Relaxed structures from a DFT study of an O vacancy near the interface of amorphous Al2O3 on amorphous InGaZnO4

They can include metastable forms and reference structures, such as a clean host or a free molecule. Learned potentials proposed many of the starting structures, and made any amorphous part.

A periodic cell (Al104Ga40In40O315Zn40, charge +2), relaxed in HSE06:
539
Lattice="11 11 0 -11 11 0 0 0 25.6374" pbc="T T T"
O -3.415 9.461 0.222
O 7.582 9.46 0.236
O 0.261 9.897 0.225
O 0.255 20.91 0.25
Ga -2.705 3.738 0.324
Ga -2.695 14.729 0.281
In 2.588 3.943 0.503
In 2.591 14.948 0.48
O -5.286 7.188 0.65
O 5.706 7.182 0.629
Zn -4.087 11.224 0.635
Zn 6.876 11.213 0.625
Zn -7.458 11.536 0.654
Zn 3.551 11.541 0.656
In -7.413 7.514 1.044
In 3.585 7.513 1.043
O -1.995 16.296 1.047
O -2.004 5.309 1.09
In -0.036 6.123 1.139
O 1.396 7.7 1.112
In -1.589 9.057 1.052
Ga -5.304 16.304 1.065
Ga 5.691 16.302 1.081
In -0.031 17.124 1.117
O 1.395 18.704 1.096
In -1.595 20.066 1.08
O -5.146 14.22 1.172
O 5.865 14.208 1.191
O 3.845 5.391 1.302
O 3.839 16.396 1.278
O 3.347 9.78 1.541
O -1.941 2.668 1.646
Zn -0.032 2.885 1.634
O -7.653 9.811 1.585
O -7.923 13.195 1.639
O 3.058 13.206 1.618
O -1.93 13.662 1.608
Zn -0.02 13.867 1.591
O 0.395 11.943 1.716
O 0.383 0.956 1.754
Zn -9.528 9.624 1.818
Zn 1.472 9.642 1.807
O 0.924 4.464 2.193
O 0.924 15.444 2.154
O -5.168 11.273 2.323
O 5.756 11.276 2.26
O -1.316 7.521 2.531
O -2.179 10.549 2.491
O -1.349 18.489 2.523
O 8.835 10.498 2.591
Ga -5.191 13.094 2.558
Ga 5.84 13.069 2.576
O -4.605 5.542 2.875
Zn -2.527 5.764 2.941
O -4.59 16.561 2.863
Zn -2.528 16.739 2.891
O -6.678 7.7 3.048
O 4.343 7.697 3.053
Ga -0.615 11.281 3.08
Ga 10.401 11.271 3.133
In 4.341 9.885 3.389
Ga -8.141 12.993 3.433
Ga 2.865 13.001 3.413
O 0.43 9.717 3.488
In -6.706 9.864 3.459
Zn -2.16 13.838 3.506
O 0.435 20.685 3.488
Zn -2.152 2.787 3.562
O 1.104 17.696 3.643
O 1.092 6.695 3.736
O -3.848 13.043 3.83
O 7.162 12.959 3.865
O 4.621 13.628 3.884
O -6.388 13.655 3.883
Ga 1.389 15.855 3.911
Ga -0.23 18.927 3.931
Ga 1.371 4.848 3.975
Ga -0.215 7.97 3.951
Zn 5.042 15.628 4.007
Zn -5.985 15.664 3.977
In -3.602 10.886 4.118
O 2.936 11.316 4.074
Zn 2.925 7.098 4.206
O -8.064 11.333 4.16
Zn 2.91 18.098 4.223
O -1.697 4.495 4.28
In -4.96 7.31 4.257
In 6.078 7.327 4.268
In 7.475 10.866 4.276
O -1.709 15.524 4.265
O 1.659 2.983 4.365
O -4.947 9.365 4.409
O 6.079 9.375 4.367
O 1.68 13.986 4.372
O -0.865 12.45 4.483
O 3.243 16.164 4.526
O -0.886 1.4 4.556
O 3.23 5.154 4.579
O -3.074 6.878 4.988
Zn -9.37 10.124 5.014
Zn 1.65 10.174 4.998
O -7.994 8.793 5.115
O 2.995 8.823 5.09
O -3.112 17.91 5.144
O -2.202 10.06 5.488
Ga 5.67 13.308 5.526
Ga -5.266 13.371 5.484
O -4.822 15.186 5.549
Zn 0.128 2.876 5.647
Zn 0.065 14.02 5.625
O 6.16 15.112 5.579
O 8.763 10.084 5.738
O -0.338 19.07 5.718
O -0.304 8.124 5.762
O 0.856 15.907 5.802
O 0.88 4.875 5.909
In -2.758 4.989 5.949
O -4.396 11.847 5.941
O 6.517 11.789 6.017
In -2.729 15.988 5.983
O -5.891 6.789 6.102
O 5.037 6.793 6.074
In 2.773 15.011 6.295
In 2.801 3.98 6.367
In -2.318 8.216 6.535
In -1.235 11.559 6.478
O 4.031 13.205 6.548
O -6.833 13.295 6.59
Zn 0.294 6.517 6.676
O -10.096 10.681 6.737
In 9.858 11.48 6.744
Zn 0.323 17.511 6.695
In -2.257 19.198 6.699
In 3.864 8.226 6.846
O 0.93 10.741 6.755
In -7.095 8.232 6.91
O -1.328 13.617 7.005
O -1.243 2.573 7.088
Zn -8.233 11.863 7.06
Zn 2.522 12 7.149
O 1.519 2.481 7.162
O 1.406 13.625 7.19
O -6.804 10.326 7.288
Zn -5.356 16.325 7.286
O -1.574 6.32 7.353
Zn 5.638 16.346 7.378
O -1.534 17.208 7.383
O 4.381 10.04 7.582
O 1.806 18.609 7.58
O 1.87 7.718 7.671
In -4.618 10.769 7.654
O -3.525 4.457 7.796
O -3.902 8.778 7.788
In 6.481 10.809 7.819
O -3.577 15.427 7.833
O 3.967 15.443 7.941
Ga 0.869 20.212 7.88
O 7.116 8.805 7.954
Ga 0.893 9.317 7.972
O 3.997 4.435 8.066
O -2.548 11.394 8.142
O 8.475 11.435 8.391
In -2.924 13.532 8.513
In 8.093 13.587 8.529
Ga 4.363 13.681 8.461
O -0.835 19.853 8.471
O 6.059 12.939 8.573
Ga -6.59 13.607 8.557
O -0.793 9.064 8.684
O -4.908 12.826 8.664
In 0.264 2.986 8.774
In 0.216 14.066 8.823
Zn -2.39 5.542 8.996
O -6.778 8.259 9.015
O 3.307 12.113 9.03
Zn -2.371 16.46 9.014
O 5.693 6.235 9.081
O -7.659 12.074 9.075
Ga -7.1 10.143 9.182
O -5.095 6.052 9.279
O -9.017 9.684 9.338
O -0.026 1.007 9.386
Ga 3.952 10.219 9.372
O 2.013 9.749 9.459
O -0.044 12.1 9.483
O -1.495 3.846 9.643
In -4.693 8.091 9.606
Zn 2.253 18.528 9.562
Zn 2.186 7.532 9.653
In 6.394 8.075 9.721
O -1.564 14.756 9.665
O -5.278 10.313 9.781
O 1.642 3.83 10.036
Ga 4.534 5.198 10.046
O 4.192 8.427 10.037
O 5.721 10.581 10.023
In -1.619 10.905 9.969
O 1.674 14.874 10.036
Zn -9.332 11.469 10.056
Zn 1.64 11.558 10.085
Ga -1.021 18.906 10.067
O -2.691 7.072 10.222
Ga -1.028 7.915 10.179
O -2.686 18 10.216
O 4.517 14.36 10.349
O 0.44 6.897 10.428
In 9.38 11.208 10.406
O -6.515 14.357 10.371
Ga 4.699 16.25 10.383
O 0.459 17.891 10.383
Zn -4.836 12.163 10.554
O -2.892 12.468 10.593
Zn 5.978 12.63 10.556
O 7.948 12.771 10.635
O 3.075 6.188 10.714
O 3.211 17.378 10.769
Ga 2.853 2.982 11.218
Ga 2.857 14.006 11.212
O -1.272 9.379 11.334
O -1.323 20.331 11.251
In 1.155 5.25 11.605
In 1.18 16.308 11.611
In -1.826 3.034 11.706
Ga 4.328 7.419 11.677
O -8.836 12.358 11.663
O 2.212 12.362 11.699
O 5.443 5.901 11.818
O -7.604 9.333 11.822
In -1.791 13.786 11.768
O -5.569 5.885 12.034
Zn -3.502 6.341 11.991
Ga -6.779 7.487 11.98
O -5.106 8.433 11.994
O 5.968 8.5 12.035
Zn -3.399 17.235 11.984
Zn 5.699 10.411 12.171
O -5.731 12.178 12.229
O 0.015 3.539 12.328
O 5.281 12.244 12.313
O -0.018 14.614 12.28
O -0.925 0.954 12.382
Zn -6.005 10.294 12.412
O -2.841 15.492 12.392
O -2.841 4.635 12.484
O 2.853 15.239 12.531
O 2.788 4.167 12.612
O -0.838 12.015 12.809
Ga 0.851 1.218 12.918
Ga -1.285 8.984 13.143
Ga 0.969 12.272 13.055
Ga -1.191 19.915 13.06
Zn 4.451 4.809 13.24
O 3.361 7.811 13.15
O -2.667 18.721 13.227
O -2.726 7.779 13.255
Ga -8.716 9.104 13.3
O 0.544 19.257 13.385
O 0.351 5.613 13.55
O 0.449 8.264 13.486
Zn 4.36 15.875 13.474
O 3.26 18.353 13.513
Ga 2.121 9.065 13.559
O 0.56 16.601 13.623
Ga -5.025 12.992 13.675
Ga -4.343 8.434 13.81
Ga 6.739 8.414 13.828
O -9.507 10.736 13.845
Ga 5.998 13.033 13.766
O -3.174 13.153 13.755
O 7.864 13.191 13.792
O 1.642 10.77 13.939
O -5.083 14.81 13.963
O 5.912 14.832 14.047
Al -3.216 15.034 14.047
Al 0.021 3.961 14.12
Al -3.241 4.102 14.115
O -4.757 10.19 14.091
O 6.438 10.204 14.097
Al 0.084 14.976 14.075
O 0.612 2.251 14.397
O 1.035 13.505 14.354
O 9.531 9.989 14.525
Al 0.646 17.974 14.628
Al 0.514 6.9 14.65
O -1.5 9.938 14.669
In -1.673 12.06 14.824
In 9.377 12.1 14.808
O -1.548 14.79 14.842
O -1.603 3.819 14.935
O -3.522 16.584 14.991
O -3.546 5.615 15.085
O -7.917 9.245 15.087
O 4.16 5.718 15.171
O 5.723 7.612 15.215
O 3.08 9.181 15.197
Al -7.371 7.524 15.33
Al 3.707 7.514 15.327
O -5.278 7.622 15.262
O 4.128 16.711 15.349
O 5.385 12.448 15.439
O -5.663 12.452 15.36
O 2.025 6.739 15.475
Al -9.093 10.454 15.597
O -0.8 18.264 15.578
O 3.085 3.367 15.746
O -0.804 7.22 15.74
Al -4.812 10.933 15.692
Al 6.266 10.927 15.705
O 1.967 17.776 15.728
Al 2.009 10.461 15.763
O 3.096 14.42 15.849
Al -5.161 16.673 15.764
O 0.757 4.27 15.863
Al -5.184 5.721 15.865
Al 2.486 5.029 15.955
Al -2.353 17.498 16.021
Al -1.178 20.004 15.999
Al 1.373 2.511 16.067
Al -2.404 6.512 16.145
Al 1.429 13.546 16.103
O 0.681 15.277 16.061
Al 2.46 16.064 16.094
Al -1.16 8.983 16.153
O -3.178 11.334 16.235
O 8.174 8.267 16.291
O 7.901 11.312 16.26
O -8.785 11.998 16.288
O 2.291 12.04 16.341
O -2.828 8.274 16.398
O 0.493 9.694 16.386
Al -6.403 13.75 16.384
Al 4.607 13.767 16.447
O 0.44 20.697 16.358
O -0.453 12.885 16.475
O -0.519 1.894 16.585
Al -1.324 3.527 16.743
Al -1.175 14.583 16.666
O -5.263 15.113 16.729
O 5.538 9.731 16.769
O -5.48 9.768 16.817
O 5.725 15.132 16.806
Al 6.525 8.207 16.93
Al -4.503 8.241 16.968
O -2.928 13.828 17.235
O -2.066 16.157 17.163
O -2.113 5.135 17.25
O 3.942 7.641 17.265
O -7.056 7.681 17.293
O 8.009 13.813 17.314
O -4.335 17.383 17.321
O -4.342 6.408 17.398
Al -3.722 15.347 17.595
Al -3.77 4.346 17.688
O 2.47 5.241 17.739
O -8.286 10.183 17.695
O 2.743 10.171 17.68
Al 4.198 9.295 17.833
Al 7.897 12.142 17.821
Al -3.107 12.176 17.785
Al -6.832 9.328 17.855
O -6.714 12.946 17.906
O 2.511 16.233 17.86
O 1.538 2.617 18.018
O 4.299 12.961 17.965
Al 0.995 9.596 18.099
Al -8.378 12.062 18.129
O 1.54 13.607 18.071
Al 0.971 20.605 18.072
Al 2.643 12.089 18.178
Al 2.725 6.862 18.328
Al 2.723 17.895 18.343
O -0.677 3.544 18.5
O 1.375 7.95 18.536
O -0.819 9.108 18.521
O -0.68 14.533 18.491
Al -0.123 1.805 18.625
Al 1.161 4.321 18.635
O 6.466 11.51 18.639
O -4.52 11.558 18.65
Al -0.112 12.808 18.64
O 1.365 18.968 18.551
O -0.81 20.116 18.573
O -4.277 8.509 18.742
O 6.725 8.478 18.699
O -1.672 11.826 18.747
Al 1.155 15.327 18.655
O -10.136 11.232 18.818
O 0.883 11.223 18.824
O 9.311 11.84 18.81
O 0.122 5.762 18.884
O 0.119 16.765 18.899
Al -3.796 17.769 19.138
Al -1.543 5.069 19.224
Al -3.802 6.806 19.19
Al -1.541 16.065 19.207
O -2.057 6.854 19.325
Al -0.304 7.447 19.266
O -3.54 15.764 19.305
O -2.06 17.845 19.304
Al -0.307 18.459 19.274
O -3.553 4.772 19.38
Al -5.895 12.53 19.46
Al 5.121 12.509 19.492
O 4.541 9.336 19.614
O -6.464 9.369 19.634
Al -1.528 10.314 19.643
Al 9.48 10.312 19.669
Al -4.635 9.99 19.803
Al 6.372 9.954 19.793
O 3.46 6.72 19.923
O -7.665 11.911 19.869
O 3.335 11.885 19.898
O 3.459 17.753 19.946
O 1.892 4.255 20.324
O 5.944 6.387 20.337
O 1.885 15.256 20.348
O 0.462 1.943 20.425
O -5.057 6.41 20.387
O 0.453 12.926 20.441
O -5.022 13.822 20.441
O -3.011 10.188 20.5
O 7.986 10.151 20.496
O 5.991 13.804 20.463
Al -6.165 7.789 20.743
Al 4.844 7.76 20.728
Al -10.039 11.224 20.715
Al 0.972 11.208 20.714
O 2.056 9.754 20.829
Al -4.854 15.631 20.79
Al 6.143 15.636 20.82
O -1.231 4.722 20.945
O -8.944 9.784 20.851
Al -7.258 10.499 20.938
Al 3.748 10.458 20.941
O 5.566 11.347 20.878
O -5.442 11.379 20.876
O -1.24 15.725 20.934
O 0.107 7.485 20.988
O 0.1 18.495 21.001
Al 2.951 5.481 21.063
O -0.555 10.369 21.063
Al 2.95 16.493 21.066
O -0.565 21.397 21.094
O 6.191 8.783 21.44
Al 1.304 3.014 21.468
O -4.814 8.817 21.455
Al 1.302 14.009 21.472
O 4.373 4.581 21.643
O 4.372 15.579 21.648
Al 0.053 5.792 21.81
Al 1.654 8.177 21.766
Al -4.41 12.681 21.804
Al 6.606 12.665 21.823
Al 0.051 16.796 21.803
Al 1.653 19.192 21.771
O 3.61 8.242 21.985
O -7.397 8.256 22.004
O 1.819 6.29 22.143
Al -3.412 9.633 22.129
Al 7.586 9.614 22.128
O 1.816 17.298 22.148
O -2.744 13.351 22.228
O -3.815 4.859 22.323
O 8.267 13.352 22.255
O -3.814 15.862 22.295
Al -2.127 4.21 22.399
Al -2.128 15.204 22.382
O -10.013 11.502 22.526
O 0.995 11.465 22.52
O -8.311 13.47 22.501
O 2.686 13.458 22.505
O 0.441 3.986 22.631
O 0.429 14.984 22.619
O 3.852 10.925 22.742
O -7.143 10.95 22.75
Al -0.399 10.238 22.856
Al -6.859 14.375 22.92
Al 4.143 14.363 22.917
Al -0.399 21.26 22.875
O -1.947 9.075 22.973
O 9.053 9.082 22.985
O -4.007 11.121 22.998
O 6.984 11.102 22.989
O -1.215 5.947 23.082
O -5.394 13.405 23.12
O 5.61 13.397 23.122
O -1.215 16.947 23.082
O 0.757 8.855 23.264
Al -8.544 11.865 23.304
Al 2.46 11.85 23.298
O 0.76 19.879 23.274
O -5.965 6.467 23.614
O 5.037 6.456 23.586
Al -6.851 7.932 23.627
Al 4.151 7.918 23.616
Al -4.424 5.763 23.728
Al -5.652 10.847 23.714
Al 5.343 10.837 23.704
Al -4.418 16.762 23.706
Al -1.722 7.467 23.756
Al -2.311 12.712 23.84
Al -1.717 18.47 23.756
Al 8.712 12.739 23.872
O -1.682 3.548 24.207
O -3.414 7.165 24.192
O -5.63 9.143 24.24
O 5.37 9.133 24.231
O -1.017 11.519 24.156
O 9.992 11.535 24.186
O -1.692 14.536 24.18
O -3.414 18.165 24.183
Al 0.107 3.917 24.327
Al 0.097 14.914 24.31
O 2.829 8.041 24.743
O -6.939 14.476 24.686
O 4.071 14.477 24.682
O 2.833 19.074 24.756
Al 1.043 8.389 24.999
O -8.873 11.53 24.96
O 2.136 11.52 24.953
Al 5.72 13.647 25.021
Al -5.284 13.651 25.014
Al 1.04 19.408 25.004
O -4.308 4.611 25.117
O -4.309 15.608 25.095
O 1.014 5.114 25.219
O -0.73 7.653 25.22
Al -4.443 8.22 25.186
Al 6.563 8.22 25.182
O -5.805 11.815 25.211
O 5.187 11.814 25.188
O -3.497 12.956 25.162
O 7.505 12.957 25.174
O 1.01 16.107 25.2
O -0.734 18.668 25.224
O 0.552 13.546 25.312
O 0.56 2.562 25.352
Al 0.425 0.738 25.512
Al 0.427 11.725 25.477
